Relaxed structures from a DFT study of NO adsorbed on amorphous SiO2 with 4.1 Si-CH3 per nm²

They can include metastable forms and reference structures, such as a clean host or a free molecule. Learned potentials proposed many of the starting structures, and made any amorphous part.

A slab (C6H24NO55Si29, net moment 1 μB), relaxed in r2SCAN+rVV10 with the first 34 atoms held:
115
Lattice="12.0481 0 0 -0.1842 12.0409 0 0 0 28" pbc="T T F"
H 6.495 8.504 5
H 1.397 2.37 5.221
H 5.891 4.253 5.189
H 11.44 11.547 5.236
O 0.269 11.591 5.618
O 0.771 2.226 5.933
O 8.161 3.645 6.092
H 10.633 4.226 6.212
Si 6.606 3.958 6.436
Si 6.571 8.685 6.449
Si 0.771 0.764 6.654
O 7.192 10.182 6.744
H 2.94 4.14 6.884
Si 9.444 3.98 7.027
O 5.941 2.668 7.147
O 7.549 7.546 7.092
O 5.076 8.57 7.086
O 2.237 0.405 7.21
O 6.488 5.182 7.481
O 9.145 0.083 7.704
O 11.695 0.874 7.784
O 9.067 5.368 7.81
O 3.884 10.753 7.875
O 9.703 2.679 7.951
Si 7.654 6.183 7.968
Si 7.948 10.878 8
Si 3.326 0.06 8.346
Si 10.2 1.178 8.301
Si 4.285 9.267 8.312
O 8.806 9.659 8.647
O 2.967 8.441 8.835
O 6.863 11.426 9.101
O 5.329 9.28 9.562
O 2.308 11.819 9.685
Si 2.998 4.307 8.334
O 2.987 5.901 8.478
O 4.468 1.166 8.659
Si 5.356 2.519 8.666
O 4.369 3.748 8.98
O 1.781 3.631 9.172
O 7.33 6.454 9.527
Si 2.849 7.031 9.594
O 6.513 2.622 9.815
O 10.333 1.085 9.901
Si 9.223 9.483 10.204
O 1.42 6.818 10.337
O 10.702 10.044 10.438
O 11.708 3.272 10.579
O 4.145 7.029 10.583
Si 1.279 3.339 10.685
O 9.042 7.973 10.716
Si 7.104 11.454 10.711
O 9.018 3.141 10.819
Si 10.441 2.333 10.931
Si 4.981 8.396 10.916
Si 7.573 2.405 11.024
Si 7.704 7.085 10.963
Si 2.026 0.32 11.131
O 7.924 0.838 11.066
O 8.204 10.355 11.093
O 1.97 1.955 11.216
O 0.338 11.858 11.353
O 6.424 7.957 11.513
O 1.648 4.597 11.684
Si 11.46 10.609 11.746
O 5.883 11.22 11.743
Si 1.163 6.161 11.804
O 3.971 9.249 11.849
O 8.066 5.987 12.069
O 0.342 9.362 12.187
O 2.794 11.664 12.248
O 10.737 1.771 12.404
O 11.712 6.213 12.434
O 7.062 2.718 12.54
N 4.415 3.804 12.471
O 1.949 7.2 12.8
Si 3.384 10.308 12.932
O 10.419 11.192 12.864
H 10.4 4.318 13.169
H 8.927 3.442 13.294
Si 1.164 8.552 13.324
Si 5.997 11.187 13.404
Si 10.329 0.651 13.503
O 4.037 3.376 13.467
Si 8.567 5.838 13.624
H 7.109 9.069 13.701
H 8.317 10.342 13.708
C 9.481 4.24 13.752
O 6.215 0.669 13.927
O 8.768 0.963 13.853
Si 7.359 1.801 13.897
O 2.269 9.582 13.865
O 4.567 10.659 13.945
Si 11.32 6.654 13.997
O 9.726 6.955 14.003
C 7.316 10.084 14.042
H 6.296 5.413 14.445
O 0.054 8.048 14.382
H 6.723 7.114 14.59
C 7.101 6.098 14.716
H 0.371 0.714 14.771
H 9.745 3.965 14.771
H -0.044 4.398 14.826
C 11.36 0.824 15.013
H 7.289 10.09 15.135
C 11.963 5.413 15.215
H 11.217 1.8 15.481
C 7.13 2.741 15.46
H 6.115 3.142 15.489
H 0.929 5.712 15.49
H 7.825 3.551 15.645
H 11.106 0.055 15.746
H 7.336 5.959 15.773
H 11.369 5.407 16.131
H 7.215 2.02 16.276

A slab (C6H24NO55Si29, net moment 1 μB), relaxed in r2SCAN+rVV10 with the first 34 atoms held:
115
Lattice="12.0481 0 0 -0.1842 12.0409 0 0 0 28" pbc="T T F"
H 6.495 8.504 5
H 1.397 2.37 5.221
H 5.891 4.253 5.189
H 11.44 11.547 5.236
O 0.269 11.591 5.618
O 0.771 2.226 5.933
O 8.161 3.645 6.092
H 10.633 4.226 6.212
Si 6.606 3.958 6.436
Si 6.571 8.685 6.449
Si 0.771 0.764 6.654
O 7.192 10.182 6.744
H 2.94 4.14 6.884
Si 9.444 3.98 7.027
O 5.941 2.668 7.147
O 7.549 7.546 7.092
O 5.076 8.57 7.086
O 2.237 0.405 7.21
O 6.488 5.182 7.481
O 9.145 0.083 7.704
O 11.695 0.874 7.784
O 9.067 5.368 7.81
O 3.884 10.753 7.875
O 9.703 2.679 7.951
Si 7.654 6.183 7.968
Si 7.948 10.878 8
Si 3.326 0.06 8.346
Si 10.2 1.178 8.301
Si 4.285 9.267 8.312
O 8.806 9.659 8.647
O 2.967 8.441 8.835
O 6.863 11.426 9.101
O 5.329 9.28 9.562
O 2.308 11.819 9.685
Si 2.998 4.304 8.335
O 2.984 5.898 8.48
O 4.468 1.166 8.658
Si 5.357 2.518 8.668
O 4.371 3.749 8.983
O 1.783 3.624 9.171
O 7.33 6.448 9.529
Si 2.843 7.032 9.591
O 6.513 2.618 9.82
O 10.338 1.086 9.9
Si 9.221 9.478 10.204
O 1.414 6.819 10.334
O 10.701 10.039 10.441
O 11.709 3.276 10.583
O 4.138 7.033 10.58
Si 1.281 3.337 10.686
O 9.04 7.967 10.714
Si 7.105 11.45 10.711
O 9.019 3.139 10.818
Si 10.444 2.333 10.932
Si 4.979 8.397 10.915
Si 7.579 2.397 11.024
Si 7.701 7.081 10.966
Si 2.026 0.318 11.132
O 7.934 0.831 11.062
O 8.199 10.346 11.093
O 1.965 1.951 11.216
O 0.339 11.85 11.353
O 6.419 7.953 11.512
O 1.659 4.598 11.677
Si 11.46 10.603 11.748
O 5.885 11.222 11.744
Si 1.168 6.159 11.802
O 3.97 9.251 11.848
O 8.061 5.99 12.081
O 5.016 4.842 12.188
O 0.34 9.355 12.192
O 2.793 11.663 12.249
O 10.739 1.77 12.405
N 4.442 3.875 12.413
O 11.72 6.205 12.439
O 7.07 2.705 12.541
O 1.956 7.199 12.794
Si 3.385 10.308 12.932
O 10.42 11.19 12.865
H 10.398 4.316 13.172
H 8.917 3.452 13.293
Si 1.169 8.549 13.324
Si 6 11.18 13.406
Si 10.334 0.65 13.505
Si 8.573 5.846 13.633
H 7.116 9.06 13.68
H 8.32 10.337 13.713
C 9.479 4.243 13.755
O 6.226 0.657 13.938
O 8.776 0.962 13.863
Si 7.364 1.794 13.902
O 2.272 9.581 13.865
O 4.569 10.656 13.946
Si 11.329 6.649 14.001
O 9.737 6.96 14.001
C 7.318 10.071 14.036
O 0.068 8.039 14.388
H 6.32 5.426 14.528
H 6.744 7.131 14.618
H 0.383 0.711 14.763
H 9.741 3.96 14.773
H -0.045 4.389 14.83
C 7.131 6.119 14.753
C 11.373 0.823 15.01
H 7.284 10.063 15.129
C 11.963 5.404 15.22
H 11.234 1.799 15.478
C 7.125 2.743 15.459
H 6.106 3.135 15.478
H 0.928 5.7 15.5
H 7.813 3.56 15.642
H 11.122 0.055 15.744
H 7.404 6.006 15.804
H 11.364 5.397 16.134
H 7.21 2.028 16.281

A slab (C6H24NO55Si29, net moment 1 μB), relaxed in r2SCAN+rVV10 with the first 34 atoms held:
115
Lattice="12.0481 0 0 -0.1842 12.0409 0 0 0 28" pbc="T T F"
H 6.495 8.504 5
H 1.397 2.37 5.221
H 5.891 4.253 5.189
H 11.44 11.547 5.236
O 0.269 11.591 5.618
O 0.771 2.226 5.933
O 8.161 3.645 6.092
H 10.633 4.226 6.212
Si 6.606 3.958 6.436
Si 6.571 8.685 6.449
Si 0.771 0.764 6.654
O 7.192 10.182 6.744
H 2.94 4.14 6.884
Si 9.444 3.98 7.027
O 5.941 2.668 7.147
O 7.549 7.546 7.092
O 5.076 8.57 7.086
O 2.237 0.405 7.21
O 6.488 5.182 7.481
O 9.145 0.083 7.704
O 11.695 0.874 7.784
O 9.067 5.368 7.81
O 3.884 10.753 7.875
O 9.703 2.679 7.951
Si 7.654 6.183 7.968
Si 7.948 10.878 8
Si 3.326 0.06 8.346
Si 10.2 1.178 8.301
Si 4.285 9.267 8.312
O 8.806 9.659 8.647
O 2.967 8.441 8.835
O 6.863 11.426 9.101
O 5.329 9.28 9.562
O 2.308 11.819 9.685
Si 2.999 4.307 8.334
O 2.988 5.901 8.481
O 4.468 1.166 8.659
Si 5.356 2.519 8.668
O 4.369 3.748 8.98
O 1.78 3.63 9.168
O 7.329 6.453 9.527
Si 2.849 7.032 9.596
O 6.515 2.622 9.815
O 10.331 1.083 9.901
Si 9.221 9.482 10.204
O 1.421 6.818 10.34
O 10.702 10.038 10.439
O 11.699 3.278 10.568
O 4.145 7.031 10.585
Si 1.269 3.344 10.679
O 9.04 7.971 10.716
Si 7.104 11.454 10.711
O 9.016 3.141 10.816
Si 10.438 2.333 10.928
Si 4.98 8.4 10.917
Si 7.573 2.405 11.025
Si 7.702 7.085 10.964
Si 2.02 0.318 11.128
O 7.923 0.838 11.069
O 8.203 10.355 11.093
O 1.95 1.954 11.213
O 0.334 11.854 11.345
O 6.422 7.958 11.514
O 1.642 4.594 11.682
Si 11.46 10.604 11.746
O 5.883 11.219 11.743
Si 1.166 6.16 11.807
O 3.97 9.254 11.849
O 8.063 5.987 12.072
O 0.345 9.361 12.188
N 4.307 2.876 12.34
O 2.784 11.667 12.25
O 10.742 1.773 12.4
O 11.715 6.214 12.439
O 7.075 2.724 12.545
O 1.952 7.2 12.802
Si 3.382 10.312 12.932
O 10.421 11.191 12.864
H 10.407 4.323 13.168
H 8.935 3.444 13.291
Si 1.166 8.552 13.325
O 4.034 3.165 13.417
Si 5.998 11.187 13.404
Si 10.338 0.653 13.5
Si 8.57 5.839 13.624
H 7.108 9.066 13.694
H 8.315 10.34 13.712
C 9.488 4.243 13.75
O 6.229 0.667 13.93
O 8.78 0.966 13.858
Si 7.37 1.801 13.9
O 2.271 9.583 13.867
O 4.564 10.669 13.945
Si 11.321 6.657 14
O 9.727 6.958 14.002
C 7.313 10.079 14.041
O 0.056 8.051 14.384
H 6.301 5.412 14.458
H 6.73 7.114 14.599
C 7.108 6.097 14.723
H 0.389 0.717 14.755
H 9.752 3.967 14.769
H -0.04 4.402 14.832
C 11.379 0.827 15.004
H 7.282 10.08 15.133
C 11.961 5.418 15.222
H 11.239 1.803 15.472
C 7.14 2.739 15.464
H 6.122 3.134 15.496
H 0.924 5.719 15.503
H 7.831 3.554 15.648
H 11.13 0.059 15.739
H 7.349 5.959 15.778
H 11.361 5.408 16.134
H 7.231 2.018 16.28

A slab (C6H24NO55Si29, net moment 1 μB), relaxed in r2SCAN+rVV10 with the first 34 atoms held:
115
Lattice="12.0481 0 0 -0.1842 12.0409 0 0 0 28" pbc="T T F"
H 6.495 8.504 5
H 1.397 2.37 5.221
H 5.891 4.253 5.189
H 11.44 11.547 5.236
O 0.269 11.591 5.618
O 0.771 2.226 5.933
O 8.161 3.645 6.092
H 10.633 4.226 6.212
Si 6.606 3.958 6.436
Si 6.571 8.685 6.449
Si 0.771 0.764 6.654
O 7.192 10.182 6.744
H 2.94 4.14 6.884
Si 9.444 3.98 7.027
O 5.941 2.668 7.147
O 7.549 7.546 7.092
O 5.076 8.57 7.086
O 2.237 0.405 7.21
O 6.488 5.182 7.481
O 9.145 0.083 7.704
O 11.695 0.874 7.784
O 9.067 5.368 7.81
O 3.884 10.753 7.875
O 9.703 2.679 7.951
Si 7.654 6.183 7.968
Si 7.948 10.878 8
Si 3.326 0.06 8.346
Si 10.2 1.178 8.301
Si 4.285 9.267 8.312
O 8.806 9.659 8.647
O 2.967 8.441 8.835
O 6.863 11.426 9.101
O 5.329 9.28 9.562
O 2.308 11.819 9.685
Si 2.996 4.307 8.334
O 2.989 5.901 8.482
O 4.469 1.165 8.659
Si 5.355 2.519 8.666
O 4.365 3.746 8.985
O 1.778 3.625 9.164
O 7.33 6.459 9.526
Si 2.846 7.031 9.598
O 6.513 2.627 9.813
O 10.333 1.087 9.901
Si 9.223 9.487 10.204
O 1.424 6.809 10.347
O 10.704 10.047 10.439
O 11.71 3.273 10.58
O 4.146 7.033 10.585
Si 1.282 3.342 10.684
O 9.042 7.977 10.721
Si 7.106 11.459 10.71
O 9.019 3.146 10.816
Si 10.442 2.336 10.93
Si 4.981 8.4 10.917
Si 7.573 2.413 11.023
Si 7.702 7.09 10.962
Si 2.029 0.325 11.129
O 7.921 0.845 11.064
O 8.206 10.361 11.093
O 1.978 1.958 11.211
O 0.341 11.863 11.355
O 6.424 7.961 11.515
O 1.662 4.595 11.673
Si 11.459 10.617 11.747
O 5.887 11.224 11.745
Si 1.19 6.153 11.825
O 3.975 9.258 11.851
O 8.059 5.983 12.063
O 0.335 9.369 12.198
O 2.799 11.673 12.247
O 10.735 1.773 12.403
O 11.722 6.228 12.433
O 7.059 2.734 12.535
O 1.972 7.23 12.778
Si 3.39 10.319 12.932
O 10.415 11.197 12.863
H 10.424 4.328 13.174
H 8.953 3.442 13.305
Si 1.183 8.562 13.316
Si 6 11.198 13.406
Si 10.317 0.656 13.5
Si 8.561 5.831 13.615
H 7.104 9.08 13.717
H 8.319 10.346 13.704
O 8.756 0.968 13.842
C 9.503 4.25 13.753
O 6.209 0.682 13.925
Si 7.351 1.815 13.889
Si 11.28 6.722 13.939
O 2.272 9.6 13.868
O 4.572 10.667 13.948
O 9.698 6.988 13.979
C 7.319 10.097 14.047
O 0.074 8.042 14.378
H 6.297 5.408 14.456
H 6.728 7.11 14.591
C 7.105 6.093 14.718
H 0.347 0.771 14.791
H 9.777 3.999 14.775
N 0.881 5.072 14.801
C 11.33 0.828 15.023
O 11.665 5.569 15.085
H 7.3 10.113 15.14
H 11.134 1.787 15.507
C 7.141 2.749 15.458
H 6.133 3.167 15.495
H 7.851 3.547 15.645
H 11.099 0.033 15.734
H 2.239 3.823 15.693
H 7.351 5.956 15.772
C 1.288 4.293 15.936
H 0.543 3.526 16.174
H 7.219 2.022 16.27
H 1.405 4.934 16.817

A slab (C6H24NO55Si29, net moment 1 μB), relaxed in r2SCAN+rVV10 with the first 34 atoms held:
115
Lattice="12.0481 0 0 -0.1842 12.0409 0 0 0 28" pbc="T T F"
H 6.495 8.504 5
H 1.397 2.37 5.221
H 5.891 4.253 5.189
H 11.44 11.547 5.236
O 0.269 11.591 5.618
O 0.771 2.226 5.933
O 8.161 3.645 6.092
H 10.633 4.226 6.212
Si 6.606 3.958 6.436
Si 6.571 8.685 6.449
Si 0.771 0.764 6.654
O 7.192 10.182 6.744
H 2.94 4.14 6.884
Si 9.444 3.98 7.027
O 5.941 2.668 7.147
O 7.549 7.546 7.092
O 5.076 8.57 7.086
O 2.237 0.405 7.21
O 6.488 5.182 7.481
O 9.145 0.083 7.704
O 11.695 0.874 7.784
O 9.067 5.368 7.81
O 3.884 10.753 7.875
O 9.703 2.679 7.951
Si 7.654 6.183 7.968
Si 7.948 10.878 8
Si 3.326 0.06 8.346
Si 10.2 1.178 8.301
Si 4.285 9.267 8.312
O 8.806 9.659 8.647
O 2.967 8.441 8.835
O 6.863 11.426 9.101
O 5.329 9.28 9.562
O 2.308 11.819 9.685
Si 2.997 4.306 8.335
O 2.994 5.901 8.478
O 4.469 1.164 8.659
Si 5.357 2.518 8.666
O 4.365 3.743 8.985
O 1.777 3.635 9.171
O 7.332 6.455 9.528
Si 2.851 7.031 9.594
O 6.513 2.623 9.815
O 10.335 1.086 9.901
Si 9.224 9.485 10.203
O 1.423 6.816 10.336
O 10.702 10.051 10.434
O 11.709 3.273 10.585
O 4.147 7.03 10.584
Si 1.28 3.343 10.688
O 9.045 7.974 10.717
Si 7.104 11.453 10.711
O 9.018 3.14 10.82
Si 10.441 2.332 10.933
Si 4.982 8.398 10.917
Si 7.572 2.406 11.026
Si 7.707 7.087 10.964
Si 2.027 0.324 11.129
O 7.923 0.838 11.065
O 8.203 10.354 11.093
O 1.975 1.958 11.212
O 0.341 11.858 11.357
O 6.425 7.957 11.514
O 1.657 4.598 11.684
Si 11.46 10.609 11.745
O 5.885 11.218 11.746
Si 1.173 6.16 11.805
O 3.97 9.252 11.847
O 8.068 5.989 12.072
O 0.337 9.357 12.181
O 2.801 11.673 12.243
O 10.737 1.767 12.404
O 11.723 6.21 12.439
O 7.056 2.721 12.538
O 1.956 7.208 12.795
Si 3.383 10.314 12.926
O 10.417 11.19 12.862
H 10.415 4.31 13.161
H 8.941 3.433 13.29
Si 1.163 8.556 13.32
Si 5.995 11.185 13.407
Si 10.323 0.648 13.502
Si 8.582 5.831 13.621
C 9.497 4.234 13.744
H 7.09 9.061 13.708
H 8.31 10.324 13.713
O 8.762 0.961 13.846
O 6.213 0.666 13.931
Si 7.353 1.802 13.893
O 2.259 9.599 13.856
O 4.562 10.66 13.946
Si 11.33 6.654 14.001
O 9.736 6.95 14.001
C 7.307 10.075 14.047
H 6.302 5.442 14.45
O 0.057 8.052 14.381
H 6.791 7.125 14.637
C 7.132 6.093 14.731
H 0.36 0.703 14.778
H 9.762 3.961 14.764
H -0.028 4.402 14.837
C 11.348 0.818 15.016
H 7.28 10.083 15.14
C -0.073 5.419 15.223
O 4.316 7.765 15.153
H 11.208 1.794 15.484
C 7.137 2.741 15.458
H 6.126 3.151 15.492
H 0.939 5.726 15.497
H 7.84 3.545 15.642
H 11.088 0.05 15.748
N 3.397 7.426 15.747
H 7.372 5.92 15.781
H 11.38 5.413 16.139
H 7.219 2.018 16.274
